Relaxed structures: amorphous Hf57La37Zr6 oxide

A learned potential made each cell by melting and quenching, and DFT then relaxed it at 0 K.

A cell of the glass, with its volume free (Hf21La14O67Zr2), relaxed in r2SCAN+rVV10:
104
Lattice="11.2883 0 0 0 11.2883 0 0 0 11.2883" pbc="T T T"
O 8.331 6.023 0.034
Hf 4.552 10.402 0.02
La 6.366 7.215 0.353
La 10.545 0.622 0.653
La 6.024 1.943 0.91
Hf 8.869 4.216 0.886
O 3.525 0.53 1.139
O 4.103 3.241 1.148
Hf 2.398 2.233 1.156
O 0.615 10.025 1.203
O 6.262 10.816 1.204
O 7.949 8.957 1.284
O 3.747 9.119 1.414
La 10.337 8.373 1.487
O 10.149 2.906 1.754
O 0.636 6.267 1.809
O 7.366 3.554 2.054
La 3.51 5.277 2.243
Hf 2.328 10.33 2.25
O 5.509 6.601 2.384
O 9.282 0.002 2.538
O 1.421 0.978 2.594
O 9.157 5.409 2.571
O 1.902 3.528 2.795
Hf 7.44 10.566 2.922
O 6.547 1.177 3.299
La 11.155 4.725 3.479
O 1.29 9.162 3.642
La 8.786 2.173 3.746
La 6.992 5.411 3.773
O 9.524 8.487 3.801
O 3.719 10.399 3.777
La 4.689 8.312 3.896
O 4.883 4.139 4.032
O 2.866 6.602 4.169
O 3.67 1.568 4.304
Hf 1.766 2.17 4.359
O 6.59 9.558 4.423
O 11.016 1.84 4.619
La 10.799 10.682 4.676
Hf 5.453 2.329 4.794
O 8.346 0.061 4.951
O 7.231 3.336 5.178
O 0.055 6.359 5.17
Hf 1.591 7.863 5.172
O 5.558 6.713 5.383
O 9.889 3.918 5.478
Hf 9.652 7.568 5.511
O 1.689 0.503 5.561
Hf 3.536 11.129 5.614
O 1.363 3.76 5.738
O 8.291 6.069 5.769
O 3.034 9.127 5.928
La 4.013 5.163 6.149
O 11.207 8.801 6.06
O 5.572 0.594 6.173
Hf 7.126 10.436 6.331
O 4.446 2.85 6.507
O 8.438 8.826 6.582
Hf 10.955 2.176 6.716
Hf 8.319 4.147 6.707
O 10.544 0.228 6.925
O 2.079 6.737 6.882
Hf 0.542 5.41 7.057
O 5.632 9.248 7.114
O 6.263 4.838 7.312
O 9.008 2.317 7.352
La 6.736 7.228 7.415
O 3.454 0.182 7.748
O 10.379 6.702 7.73
O 10.862 3.898 7.98
Hf 4.858 1.657 8.15
O 1.222 1.943 8.168
La 3.415 8.654 8.2
O 6.715 2.366 8.32
La 10.189 9.536 8.268
O 1.125 9.881 8.438
O 7.939 10.954 8.444
O 4.297 6.447 8.451
O 8.283 5.078 8.61
O 1.617 5.061 8.968
Hf 1.923 0.197 9.083
O 4.376 3.412 9.127
Hf 8.375 1.543 9.185
Zr 6.476 4.208 9.266
O 8.26 8.003 9.465
Hf 9.46 6.391 9.632
Hf 0.513 3.169 9.675
Hf 3.557 5.169 9.763
O 10.24 1.887 9.862
O 3.073 10.103 10.035
O 5.088 0.801 10.051
O 5.841 9.099 10.357
O 11.045 7.34 10.539
O 7.721 3.216 10.593
O 5.477 5.291 10.634
O 10.538 4.691 10.664
Zr 7.762 10.005 10.719
O 9.777 9.965 10.692
O 1.413 1.392 10.764
O 8.076 0.68 11.033
O 1.741 3.888 11.249
Hf 0.923 5.88 11.226
O 2.911 6.332 11.256

A cell of the glass, with its volume free (Hf20La12O62Zr2), relaxed in r2SCAN+rVV10:
96
Lattice="11.1048 0 0 0 11.1048 0 0 0 11.1048" pbc="T T T"
O 8.052 6.278 0.025
O 8.426 1.642 0.111
La 2.299 6.926 0.15
O 2.037 4.67 0.192
Hf 6.963 0.085 0.301
O 1.414 1.327 0.336
O 5.235 10.174 0.288
Hf 10.53 1.109 0.38
O 5.66 1.682 0.53
Hf 5.877 6.151 0.492
O 10.723 10.162 0.841
La 8.745 4.003 0.976
O 6.26 4.422 1.441
La 8.668 8.36 1.428
O 2.641 9.217 1.532
O 6.534 7.694 1.561
O 0.176 7.618 1.732
La 1.445 3.256 1.838
O 4.175 6.602 1.811
O 10.663 4.833 2.007
Zr 5.151 2.757 2.126
O 7.292 10.525 2.194
O 3.553 1.449 2.261
O 10.194 1.833 2.268
La 4.924 9.079 2.306
Zr 0.919 9.508 2.304
O 3.64 4.01 2.631
Hf 10.835 6.269 3.243
O 1.196 0.116 3.3
O 8.96 6.902 3.263
Hf 3.808 5.753 3.551
O 1.738 5.723 3.826
O 5.993 2.292 3.896
Hf 10.686 1.207 4.078
O 9.591 10.472 4.232
O 0.716 8.539 4.287
O 4.856 10.576 4.262
La 7.297 0.218 4.392
O 0.99 2.7 4.408
O 3.821 7.76 4.433
La 3.039 0.994 4.548
O 5.508 5.386 4.475
O 6.567 8.588 4.724
O 10.375 4.936 4.821
O 9.149 2.007 5.069
La 7.695 6.621 5.187
O 7.62 4.245 5.355
Hf 5.761 3.676 5.504
Hf 1.299 4.438 5.487
O 3.274 4.038 5.552
Hf 2.165 7.988 5.56
Hf 5.002 9.204 5.729
Hf 10.507 9.552 5.791
O 0.491 0.313 5.853
O 9.623 7.789 6.036
O 2.967 9.901 6.023
Hf 9.348 3.726 6.178
O 4.661 1.977 6.333
O 1.43 6.351 6.331
O 6.28 10.532 6.649
O 0.061 4.538 7.121
O 5.263 4.586 7.238
O 3.905 7.871 7.229
O 0.856 8.665 7.16
O 8.88 5.48 7.294
Hf 10.722 6.593 7.425
O 7.174 2.314 7.486
O 1.69 2.519 7.524
O 9.727 10.333 7.467
Hf 3.568 3.361 7.626
Hf 0.247 1.017 7.693
O 9.907 2.456 7.717
Hf 5.605 1.006 7.903
O 6.623 7.178 7.897
Hf 2.8 9.504 8.167
Hf 4.759 6.25 8.434
La 7.631 9.312 8.382
O 3.077 5.029 8.592
O 4.406 10.525 8.611
O 1.531 10.989 8.675
O 9.258 7.621 8.806
O 4.287 2.107 9.012
Hf 8.458 2.055 9.091
Hf 7.957 5.902 9.093
O 7.026 0.483 9.282
O 0.39 6.413 9.258
La 0.79 4.131 9.438
O 10.189 0.716 9.491
O 8.521 3.99 9.631
La 10.87 9.279 9.581
O 6.113 5.315 9.684
O 2.022 8.713 9.795
O 4.451 7.045 10.278
O 8.19 9.654 10.625
La 3.534 0.561 10.897
O 10.672 3.113 11.059

A cell of the glass, with its volume free (Hf20La14O65Zr2), relaxed in r2SCAN+rVV10:
101
Lattice="11.2596 0 0 0 11.2596 0 0 0 11.2596" pbc="T T T"
Hf 2.727 4.528 0.178
Hf 8.582 8.351 0.309
Hf 0.941 7.933 0.431
O 10.72 9.446 0.419
O 9.367 1.293 0.646
O 6.802 3.434 0.633
O 1.28 5.875 0.559
O 10.141 6.943 0.739
O 9.98 4.115 0.947
La 7.011 0.287 1.044
O 4.98 10.137 0.997
La 2.754 0.172 1.094
O 4.185 5.404 1.296
O 7.702 6.801 1.546
O 2.163 3.337 1.666
La 0.036 2.446 1.971
O 8.158 9.526 1.972
O 4.631 1.323 2.083
O 1.11 8.177 2.426
La 6.049 8.313 2.401
La 4.969 3.563 2.529
O 0.759 0.262 2.572
La 9.214 5.731 2.931
La 10.541 9.649 2.945
O 6.965 0.909 3.379
O 3.109 10.857 3.425
O 6.889 4.484 3.552
La 2.35 6.652 3.825
Zr 4.938 0.531 3.931
O 9.796 3.285 3.86
O 0.354 5.332 3.902
O 4.788 7.111 3.946
O 9.772 7.866 4.122
O 5.502 9.838 4.131
O 1.244 2.251 4.339
O 7.284 7.013 4.493
Hf 1.651 0.296 4.578
O 4.052 4.669 4.63
O 5.28 2.438 4.769
La 7.77 2.511 4.839
Hf 0.159 3.764 5.002
O 11.074 10.729 5.024
Hf 5.994 5.546 5.054
O 3.403 1.076 5.534
O 2.86 8.077 5.504
Hf 4.862 8.532 5.527
Hf 8.485 8.188 5.606
Hf 3.638 3.141 5.98
O 1.782 4.173 6.284
O 7.378 4.59 6.262
O 6.865 9.172 6.33
O 9.165 1.18 6.46
O 5.356 6.832 6.644
O 1.753 10.729 6.66
O 10.414 4.016 6.771
O 0.352 7.045 6.953
O 9.485 9.385 7.016
O 8.658 6.913 7.105
O 4.271 9.65 7.08
Hf 10.95 10.886 7.081
O 4.786 4.056 7.286
Hf 3.616 0.221 7.521
O 5.447 1.124 7.521
O 0.508 1.537 7.724
Hf 0.841 5.283 7.761
La 2.246 8.483 7.798
Hf 9.938 2.376 7.892
O 2.992 2.183 8.023
O 2.6 6.148 7.959
Hf 8.254 5.091 8.055
La 7.454 0.131 8.183
Hf 4.49 5.807 8.271
Hf 10.302 7.844 8.315
La 6.744 8.171 8.479
O 8.128 3.077 8.553
O 0.202 9.561 8.567
O 10.227 5.58 8.677
O 9.764 0.41 8.798
O 6.55 5.793 8.835
O 4.426 7.687 9.215
O 5.947 10.161 9.325
La 5.067 2.565 9.374
Hf 1.459 2.22 9.483
O 3.392 10.96 9.48
O 8.789 7.761 9.635
O 1.292 4.304 9.655
O 10.492 2.847 9.821
O 0.432 7.203 9.765
O 4.307 4.772 9.995
O 7.109 1.472 10.203
O 8.523 4.956 10.303
Zr 4.513 9.361 10.45
O 8.418 10.243 10.648
O 3.096 2.481 10.692
Hf 10.627 5.403 10.728
Hf 10.22 11.167 10.682
Hf 8.494 2.965 10.802
O 0.819 0.876 10.883
O 6.408 8.136 11.098
La 6.324 5.678 11.244
O 2.56 9 11.235

A cell of the glass, with its volume free (Hf20La12O64Zr3), relaxed in r2SCAN+rVV10:
99
Lattice="11.1408 0 0 0 11.1408 0 0 0 11.1408" pbc="T T T"
O 4.337 3.776 0.064
O 1.324 8.828 0.145
O 6.849 2.42 0.325
O 3.009 6.064 0.447
O 7.021 6.994 0.694
O 4.879 8.244 0.756
O 7.319 9.836 0.83
La 3.587 10.217 0.759
Hf 5.09 6.003 0.866
La 9.049 6.009 0.932
Hf 1.308 7.016 1.055
Hf 2.477 3.99 1.214
La 9.58 2.076 1.433
O 10.164 10.354 1.45
Hf 5.332 2.803 1.622
O 5.555 0.69 1.733
O 6.573 4.661 1.676
O 10.709 7.697 2.036
O 3.3 2.259 2.077
O 1.915 11.021 2.056
O 0.734 2.929 2.213
Zr 6.565 8.437 2.165
O 4.16 4.71 2.411
O 1.451 5.368 2.4
O 2.152 8.255 2.503
Hf 0.501 9.648 2.492
O 8.233 1.185 3.04
O 5.422 6.843 2.967
O 9.764 5.391 3.233
Hf 1.827 1.493 3.262
O 8.226 7.874 3.359
O 5.9 2.866 3.609
Hf 5.942 4.946 3.641
O 5.881 9.667 3.572
Hf 6.41 0.489 3.658
O 0.12 0.321 3.8
Hf 0.261 4.298 3.831
Hf 10.124 7.268 4.019
O 9.952 2.824 4.123
La 3.079 6.86 4.162
O 11.118 9.068 4.419
O 0.748 6.298 4.683
Hf 9.431 0.996 4.771
O 1.764 3.075 4.792
O 2.575 0.575 4.895
O 7.841 10.788 4.985
O 4.579 5.007 5.145
O 7.107 5.617 5.167
O 5.443 0.925 5.316
O 2.582 8.954 5.263
La 7.351 8.485 5.522
Hf 1.232 10.452 5.55
La 4.079 2.696 5.843
O 11.005 4.364 5.914
O 9.623 7.026 5.986
La 8.742 4.225 6.233
O 5.05 7.651 6.231
O 11.052 0.834 6.36
O 8.527 1.84 6.369
Zr 5.763 5.758 6.804
Hf 0.514 6.191 6.787
O 2.499 6.676 6.761
Zr 0.793 2.732 6.891
Hf 3.419 8.541 7.034
O 8.793 9.455 7.149
La 6.631 0.262 7.192
O 2.001 10.189 7.491
O 2.406 1.874 7.557
O 4.435 4.53 7.721
O 7.073 4.482 7.672
O 7.272 7.246 7.723
O 4.687 10.055 7.689
O 4.923 1.756 7.876
O 1.244 4.632 7.981
O 0.278 7.896 7.982
Hf 9.301 7.763 8.11
O 9.978 5.666 8.204
La 9.506 0.712 8.449
O 10.599 2.759 8.432
Hf 3.538 0.389 8.515
O 7.317 1.544 9.017
O 3.011 8.092 9.019
La 3.023 5.605 9.189
La 5.974 3.42 9.348
Hf 1.275 9.25 9.324
O 10.545 10.004 9.475
O 7.584 10.181 9.48
Hf 10.942 4.455 9.655
La 6.312 8.19 9.793
O 5.339 6.009 9.959
O 2.309 10.91 9.978
O 4.925 0.185 10.147
O 8.874 7.866 10.131
O 1.539 3.884 10.588
Hf 6.808 0.499 10.838
O 0.092 6.179 10.791
O 8.973 0.684 10.869
Hf 9.191 9.759 10.972
O 9.585 3.957 11.065

A cell of the glass, with its volume free (Hf20La14O65Zr2), relaxed in r2SCAN+rVV10:
101
Lattice="11.2261 0 0 0 11.2261 0 0 0 11.2261" pbc="T T T"
O 6.746 2.733 0.031
O 8.095 5.602 0.212
Hf 2.051 1.769 0.44
La 6.505 9.715 0.697
Hf 0.721 8.599 0.826
O 5.52 0.755 1.296
O 9.199 2.815 1.304
O 1.362 3.545 1.258
Hf 9.09 6.972 1.294
O 4.737 7.361 1.593
O 8.181 0.251 1.721
O 0.191 1.127 1.727
O 10.651 5.34 1.756
O 1.691 9.974 1.841
O 1.878 7.162 1.883
Hf 7.116 2.073 1.955
La 3.838 4.92 1.96
O 7.89 8.484 2.113
O 2.853 1.226 2.197
O 10.54 8.169 2.347
Hf 3.346 8.634 2.364
Zr 10.904 3.249 2.464
O 5.092 2.936 2.596
O 5.058 9.797 2.561
O 8.201 6.092 3.013
Hf 4.449 0.485 3.095
Hf 1.335 0.307 3.268
La 9.22 10.021 3.405
La 6.232 7.469 3.451
O 7.482 3.326 3.587
O 6.322 1.008 3.737
La 0.398 6.358 3.731
O 2.119 4.697 3.797
O 2.966 10.33 3.893
O 0.879 2.161 4.076
O 10.173 4.214 4.083
O 5.231 5.211 4.113
O 3.754 7.758 4.068
O 0.132 10.418 4.415
Hf 5.587 3.14 4.575
Hf 8.36 4.926 4.58
O 3.677 1.736 4.77
O 7.425 9.171 4.865
O 8.687 0.306 5.14
Hf 2.148 3.309 5.243
Hf 6.748 11.12 5.362
O 9.683 6.489 5.503
O 7.014 6.556 5.578
Hf 3.409 8.923 5.641
O 4.881 10.376 5.648
O 1.4 8.012 5.668
O 6.853 4.137 5.991
O 5.782 1.672 6.129
O 3.999 4.087 6.095
Hf 5.23 5.719 6.248
Hf 8.347 7.887 6.347
O 9.706 9.404 6.331
Hf 0.503 9.738 6.306
O 0.873 4.24 6.474
O 2.36 10.496 6.575
O 4.197 7.446 6.746
Hf 3.974 0.879 6.821
O 9.264 2.11 7.026
Hf 9.249 0.121 7.136
O 2.415 2.091 7.228
La 0.236 6.374 7.339
O 7.187 11.195 7.358
O 0.019 0.193 7.485
O 6.954 8.361 7.7
La 7.146 2.671 7.903
La 11.166 2.625 8.137
O 9.275 7.201 8.174
O 0.464 8.706 8.211
O 4.224 10.508 8.229
O 5.219 5.409 8.264
O 4.843 1.944 8.602
Hf 6.068 9.955 8.603
La 3.452 3.911 8.694
O 1.863 5.74 8.764
O 7.879 4.499 9.008
O 9.078 10.411 9.015
La 1.86 10.579 9.268
La 7.179 6.605 9.459
La 3.656 7.282 9.487
Zr 9.931 8.69 9.499
O 9.042 2.092 9.628
O 10.619 4.278 9.881
O 5.612 8.545 9.999
O 6.428 0.017 10.077
O 0.818 1.413 10.102
Hf 5.075 1.486 10.665
Hf 8.794 3.841 10.661
O 2.237 8.573 10.676
O 3.333 0.361 10.808
O 8.38 8.254 10.816
O 11.086 9.941 10.783
O 3.449 5.559 10.91
O 3.583 2.916 10.957
O 10.727 7.269 10.984
La 9.735 0.606 11.125
La 1.003 5.425 11.078

A cell of the glass, with its volume free (Hf21La14O67Zr2), relaxed in r2SCAN+rVV10:
104
Lattice="11.3908 0 0 0 11.3908 0 0 0 11.3908" pbc="T T T"
O 6.053 9.782 0.178
O 7.637 3.858 0.396
La 10.73 4.036 0.432
O 9.625 6.225 0.523
La 10.176 10.919 0.933
O 5.778 1.074 1.014
O 2.528 6.634 1.063
O 1.309 10.654 1.148
O 1.554 3.228 1.199
Hf 7.652 1.949 1.268
La 4.652 7.803 1.396
O 9.733 1.895 1.541
La 2.441 1.126 1.905
La 7.852 5.463 2.103
Zr 5.907 10.728 2.066
La 1.132 8.257 2.317
O 4.006 9.995 2.314
O 7.886 0.081 2.353
O 9.808 4.297 2.625
O 10.655 9.481 2.63
La 2.405 4.799 2.718
O 6.578 8.582 2.676
O 7.215 3.069 2.883
O 0.67 6.235 3.1
O 5.293 4.959 3.298
O 0.274 0.78 3.418
Hf 10.342 2.486 3.536
O 3.8 7.263 3.529
O 5.671 0.757 3.621
O 3.573 2.675 3.628
Hf 5.579 2.918 4.024
O 0.606 3.488 4.123
O 8.621 6.693 4.054
O 8.81 9.877 4.341
Hf 10.796 10.531 4.322
Hf 7.548 8.34 4.414
Hf 7.507 0.186 4.497
O 9.488 0.928 4.707
La 10.562 5.517 4.722
O 1.081 9.316 4.726
La 3.546 9.521 4.688
Hf 4.671 6.04 4.9
O 6.275 9.985 4.992
O 9.43 3.374 5.148
O 2.879 4.997 5.258
O 6.887 1.956 5.504
O 6.252 7.079 5.508
O 2.911 0.33 5.562
La 2.12 2.614 5.641
O 5.369 4.012 5.813
O 3.381 7.597 6.131
O 0.631 6.822 6.196
O 10.68 10.129 6.357
Hf 8.994 1.95 6.54
O 7.971 11.306 6.543
O 8.08 8.683 6.735
O 4.54 9.736 6.78
Hf 2.311 5.975 6.933
Hf 0.663 8.697 6.892
Hf 6.479 10.018 7.103
Hf 5.753 2.552 7.247
O 9.851 5.467 7.187
O 10.849 2.645 7.306
Hf 3.465 0.106 7.442
O 3.708 2.243 7.445
La 7.727 6.33 7.361
O 2.176 9.763 7.543
O 5.586 0.508 7.577
O 1.571 4.3 7.737
O 7.732 2.921 7.768
O 4.155 6.126 7.943
Hf 9.314 10.018 7.856
O 9.641 0.6 8.109
Hf 3.791 8.375 8.136
O 1.78 0.826 8.449
Hf 10.979 4.428 8.403
O 1.891 7.419 8.458
O 10.749 8.744 8.512
O 5.862 7.998 8.685
Hf 11.335 1.321 8.904
O 7.463 10.131 8.98
O 6.668 5.102 9.091
O 4.021 10.299 9.178
O 5.566 2.693 9.335
O 8.513 7.322 9.331
La 2.898 2.92 9.746
O 9.495 3.891 9.673
Hf 5.115 6.137 9.718
Hf 7.568 3.37 9.822
O 0.489 2.939 9.89
O 0.208 5.751 9.965
La 5.654 0.379 10.168
O 3.701 7.816 10.26
O 11.17 11.306 10.274
O 3.501 5.121 10.417
Hf 7.23 8.568 10.353
La 1.927 10.336 10.377
Hf 2.014 6.671 10.511
Zr 10.19 7.453 10.489
O 7.809 1.496 10.65
O 3.207 1 11.012
O 0.705 8.165 11.135
O 9.037 9.042 11.202
O 6.267 6.934 11.287
